Relaxed surfaces of NiPSe (Pbca)

Miller indices refer to the conventional cell with roughly a = 5.7 Å, b = 5.8 Å, c = 11.3 Å. A slab's termination, or an adsorbate's site, needn't be the most stable one. Unless it was free, the lattice is the bulk crystal's, which may come from another functional.

A (001) slab (8 Ni, 8 P and 8 Se atoms), relaxed in r2SCAN:
24
Lattice="5.6646 0 0 0 5.7326 0 0 0 23.8646" pbc="T T F"
Se 4.978 1.862 6.94
Se 3.519 4.729 6.94
Ni 2.81 1.127 7.841
Ni 0.023 3.993 7.841
P 0.66 0.432 8.171
P 2.172 3.298 8.171
P 3.518 0.295 9.806
P 4.979 3.161 9.806
Ni 5.588 1.003 10.357
Ni 2.909 3.869 10.357
Se 2.156 1.681 11.093
Se 0.676 4.547 11.093
Se 4.989 1.186 12.771
Se 3.508 4.052 12.771
Ni 2.756 1.863 13.507
Ni 0.076 4.73 13.507
P 0.686 2.572 14.059
P 2.147 5.438 14.059
P 3.493 2.435 15.694
P 5.004 5.301 15.694
Ni 5.642 1.74 16.023
Ni 2.855 4.606 16.023
Se 2.146 1.004 16.924
Se 0.686 3.87 16.924

A (001) slab with CO2H added as an adsorbate (1 C, 1 H, 16 Ni, 2 O, 16 P and 16 Se atoms), relaxed in r2SCAN with the first 24 atoms held:
52
Lattice="5.6646 5.7326 0 -5.6646 5.7326 0 0 0 23.8646" pbc="T T F"
Se -0.686 1.862 5.69
Se -2.146 4.729 5.69
Se 3.519 4.729 5.69
Se -0.686 7.595 5.69
Ni 0.023 3.993 6.591
Ni -2.855 6.859 6.591
Ni 2.81 6.859 6.591
Ni 0.023 9.725 6.591
P 2.172 3.298 6.921
P -5.004 6.164 6.921
P 0.66 6.164 6.921
P 2.172 9.03 6.921
P -0.686 3.161 8.556
P -2.147 6.027 8.556
P 3.518 6.027 8.556
P -0.686 8.894 8.556
Ni -0.076 1.003 9.107
Ni -2.756 3.869 9.107
Ni 2.909 3.869 9.107
Ni -0.076 6.735 9.107
Se 0.676 4.547 9.843
Se -3.508 7.413 9.843
Se 2.156 7.413 9.843
Se 0.676 10.28 9.843
Se -2.133 4.053 11.533
Se -0.66 1.197 11.552
Se 3.522 4.03 11.609
Se -0.669 6.929 11.577
Ni -2.948 7.547 12.102
Ni 0.122 4.755 12.272
Ni 2.781 7.605 12.281
Ni 0.106 10.471 12.285
P 0.772 2.588 12.793
P -3.481 5.486 12.78
P 2.196 5.447 12.872
P 0.703 8.314 12.861
P -0.543 5.405 14.442
P -2.066 2.506 14.457
P 5.094 5.366 14.467
Ni 0.089 1.823 14.782
Ni -2.685 4.712 14.759
Ni 2.963 4.706 14.877
Ni 0.146 7.54 14.906
P -1.882 8.399 15.468
Se 0.782 3.969 15.676
Se 0.871 9.686 15.677
Se -3.512 6.738 15.785
Se 2.323 6.857 15.781
C -1.697 8.625 17.345
O -1.036 7.598 17.912
O 3.552 3.839 17.956
H -0.991 7.78 18.865

A (001) slab with CO2H added as an adsorbate (1 C, 1 H, 16 Ni, 2 O, 16 P and 16 Se atoms), relaxed in r2SCAN with the first 24 atoms held:
52
Lattice="5.6646 5.7326 0 -5.6646 5.7326 0 0 0 23.8646" pbc="T T F"
Se -0.686 1.862 5.69
Se -2.146 4.729 5.69
Se 3.519 4.729 5.69
Se -0.686 7.595 5.69
Ni 0.023 3.993 6.591
Ni -2.855 6.859 6.591
Ni 2.81 6.859 6.591
Ni 0.023 9.725 6.591
P 2.172 3.298 6.921
P -5.004 6.164 6.921
P 0.66 6.164 6.921
P 2.172 9.03 6.921
P -0.686 3.161 8.556
P -2.147 6.027 8.556
P 3.518 6.027 8.556
P -0.686 8.894 8.556
Ni -0.076 1.003 9.107
Ni -2.756 3.869 9.107
Ni 2.909 3.869 9.107
Ni -0.076 6.735 9.107
Se 0.676 4.547 9.843
Se -3.508 7.413 9.843
Se 2.156 7.413 9.843
Se 0.676 10.28 9.843
Se -0.676 1.19 11.515
Se -2.153 4.039 11.518
Se 3.51 4.049 11.537
Se -0.68 6.913 11.508
Ni -2.914 7.598 12.24
Ni 0.066 10.463 12.243
Ni 0.081 4.718 12.271
Ni 2.754 7.574 12.273
P 0.681 2.569 12.815
P -3.53 5.443 12.781
P 0.674 8.307 12.784
P 2.164 5.399 12.875
P -2.197 2.436 14.43
P -0.685 5.306 14.426
P 5.023 5.32 14.418
P -2.204 8.152 14.387
Ni -2.831 4.617 14.742
Ni -0.06 7.489 14.74
Ni -0.049 1.751 14.774
Ni 2.888 4.637 14.977
Se -3.547 6.733 15.637
Se 0.71 9.609 15.637
Se 0.558 3.898 15.72
Se 2.055 6.818 15.672
C 3.454 4.308 16.826
O 4.039 5.381 17.422
O -2.369 9.015 17.438
H 4.265 5.102 18.326

A (001) slab (16 Ni, 16 P and 16 Se atoms), relaxed in r2SCAN with the first 24 atoms held:
48
Lattice="5.6646 5.7326 0 -5.6646 5.7326 0 0 0 23.8646" pbc="T T F"
Se -0.686 1.862 5.69
Se -2.146 4.729 5.69
Se 3.519 4.729 5.69
Se -0.686 7.595 5.69
Ni 0.023 3.993 6.591
Ni -2.855 6.859 6.591
Ni 2.81 6.859 6.591
Ni 0.023 9.725 6.591
P 2.172 3.298 6.921
P -5.004 6.164 6.921
P 0.66 6.164 6.921
P 2.172 9.03 6.921
P -0.686 3.161 8.556
P -2.147 6.027 8.556
P 3.518 6.027 8.556
P -0.686 8.894 8.556
Ni -0.076 1.003 9.107
Ni -2.756 3.869 9.107
Ni 2.909 3.869 9.107
Ni -0.076 6.735 9.107
Se 0.676 4.547 9.843
Se -3.508 7.413 9.843
Se 2.156 7.413 9.843
Se 0.676 10.28 9.843
Se -0.675 1.186 11.522
Se -2.157 4.053 11.522
Se 3.508 4.053 11.522
Se -0.675 6.919 11.522
Ni 0.077 4.731 12.258
Ni -2.908 7.597 12.258
Ni 2.757 7.596 12.257
Ni 0.077 10.463 12.257
P 0.686 2.573 12.809
P -3.518 5.439 12.809
P 2.147 5.439 12.809
P 0.686 8.305 12.809
P -2.171 2.435 14.445
P -0.66 5.301 14.445
P 5.005 5.301 14.445
P -2.171 8.167 14.446
Ni -0.022 1.74 14.774
Ni -2.809 4.606 14.774
Ni 2.856 4.606 14.774
Ni -0.022 7.472 14.775
Se 0.689 3.871 15.674
Se -3.519 6.737 15.675
Se 2.147 6.737 15.676
Se 0.688 9.603 15.674

A (001) slab with CO2H added as an adsorbate (1 C, 1 H, 16 Ni, 2 O, 16 P and 16 Se atoms), relaxed in r2SCAN with the first 24 atoms held:
52
Lattice="5.6646 5.7326 0 -5.6646 5.7326 0 0 0 23.8646" pbc="T T F"
Se -0.686 1.862 5.69
Se -2.146 4.729 5.69
Se 3.519 4.729 5.69
Se -0.686 7.595 5.69
Ni 0.023 3.993 6.591
Ni -2.855 6.859 6.591
Ni 2.81 6.859 6.591
Ni 0.023 9.725 6.591
P 2.172 3.298 6.921
P -5.004 6.164 6.921
P 0.66 6.164 6.921
P 2.172 9.03 6.921
P -0.686 3.161 8.556
P -2.147 6.027 8.556
P 3.518 6.027 8.556
P -0.686 8.894 8.556
Ni -0.076 1.003 9.107
Ni -2.756 3.869 9.107
Ni 2.909 3.869 9.107
Ni -0.076 6.735 9.107
Se 0.676 4.547 9.843
Se -3.508 7.413 9.843
Se 2.156 7.413 9.843
Se 0.676 10.28 9.843
Se -0.684 1.19 11.534
Se 3.497 4.039 11.537
Se -2.141 4.05 11.498
Se -0.689 6.897 11.499
Ni 2.755 7.59 12.246
Ni 0.083 10.449 12.178
Ni 0.092 4.697 12.334
Ni -2.938 7.585 12.278
P 0.679 8.308 12.733
P -3.513 5.436 12.777
P 0.652 2.527 12.93
P 2.178 5.417 12.888
P 5.088 5.307 14.244
P -2.243 2.499 14.368
P -0.652 5.316 14.447
P -2.183 8.185 14.397
Ni -2.8 4.645 14.744
Ni -0.052 7.526 14.709
Ni -0.114 1.702 14.914
Ni 2.966 4.745 14.894
Se 2.017 6.879 15.61
Se 0.722 9.643 15.587
Se 0.635 3.939 15.747
Se -3.399 6.783 15.717
O -0.721 1.023 16.766
O 3.713 4.822 16.767
C 4.391 5.754 17.288
H 4.515 5.667 18.379

A (001) slab with CO2H added as an adsorbate (1 C, 1 H, 16 Ni, 2 O, 16 P and 16 Se atoms), relaxed in r2SCAN with the first 24 atoms held:
52
Lattice="5.6646 5.7326 0 -5.6646 5.7326 0 0 0 23.8646" pbc="T T F"
Se -0.686 1.862 5.69
Se -2.146 4.729 5.69
Se 3.519 4.729 5.69
Se -0.686 7.595 5.69
Ni 0.023 3.993 6.591
Ni -2.855 6.859 6.591
Ni 2.81 6.859 6.591
Ni 0.023 9.725 6.591
P 2.172 3.298 6.921
P -5.004 6.164 6.921
P 0.66 6.164 6.921
P 2.172 9.03 6.921
P -0.686 3.161 8.556
P -2.147 6.027 8.556
P 3.518 6.027 8.556
P -0.686 8.894 8.556
Ni -0.076 1.003 9.107
Ni -2.756 3.869 9.107
Ni 2.909 3.869 9.107
Ni -0.076 6.735 9.107
Se 0.676 4.547 9.843
Se -3.508 7.413 9.843
Se 2.156 7.413 9.843
Se 0.676 10.28 9.843
Se -0.677 1.193 11.523
Se -2.146 4.042 11.507
Se 3.507 4.044 11.538
Se -0.678 6.91 11.498
Ni -2.926 7.588 12.242
Ni 0.074 10.461 12.211
Ni 0.088 4.714 12.296
Ni 2.757 7.582 12.271
P -3.525 5.44 12.773
P 0.676 8.31 12.761
P 0.675 2.56 12.852
P 2.172 5.402 12.894
P 5.05 5.328 14.332
P -2.223 2.463 14.415
P -0.688 5.307 14.426
P -2.207 8.15 14.374
Ni -2.835 4.627 14.741
Ni -0.064 7.497 14.717
Ni -0.067 1.751 14.818
Ni 2.905 4.669 14.909
Se 2.028 6.823 15.638
Se 0.697 9.613 15.6
Se 0.567 3.897 15.713
Se -3.504 6.767 15.679
O 3.45 4.359 16.758
O 4.661 6.249 17.081
C 4.129 5.201 17.451
H 4.222 4.893 18.508

A (001) slab with CO2H added as an adsorbate (1 C, 1 H, 16 Ni, 2 O, 16 P and 16 Se atoms), relaxed in r2SCAN with the first 24 atoms held:
52
Lattice="5.6646 5.7326 0 -5.6646 5.7326 0 0 0 23.8646" pbc="T T F"
Se -0.686 1.862 5.69
Se -2.146 4.729 5.69
Se 3.519 4.729 5.69
Se -0.686 7.595 5.69
Ni 0.023 3.993 6.591
Ni -2.855 6.859 6.591
Ni 2.81 6.859 6.591
Ni 0.023 9.725 6.591
P 2.172 3.298 6.921
P -5.004 6.164 6.921
P 0.66 6.164 6.921
P 2.172 9.03 6.921
P -0.686 3.161 8.556
P -2.147 6.027 8.556
P 3.518 6.027 8.556
P -0.686 8.894 8.556
Ni -0.076 1.003 9.107
Ni -2.756 3.869 9.107
Ni 2.909 3.869 9.107
Ni -0.076 6.735 9.107
Se 0.676 4.547 9.843
Se -3.508 7.413 9.843
Se 2.156 7.413 9.843
Se 0.676 10.28 9.843
Se 3.533 4.05 11.529
Se -0.66 6.929 11.549
Se -0.668 1.197 11.587
Se -2.141 4.028 11.602
Ni 2.718 7.547 12.103
Ni 0.109 4.736 12.287
Ni -2.882 7.604 12.282
Ni 0.123 10.488 12.27
P 2.188 5.48 12.776
P 0.775 8.32 12.786
P 0.703 2.577 12.879
P -3.467 5.445 12.865
P 5.13 5.404 14.441
P -0.559 5.362 14.463
P -2.051 8.233 14.452
Ni 2.994 4.71 14.753
Ni 0.104 7.553 14.779
Ni 0.146 1.813 14.938
Ni -2.691 4.697 14.865
P -1.879 2.688 15.488
Se 0.892 3.953 15.676
Se 0.794 9.699 15.672
Se 2.169 6.736 15.771
Se -3.31 6.856 15.782
O -1.79 3.031 17.176
O -0.56 1.203 17.698
C -1.124 2.216 18.011
H -1.169 2.619 19.031
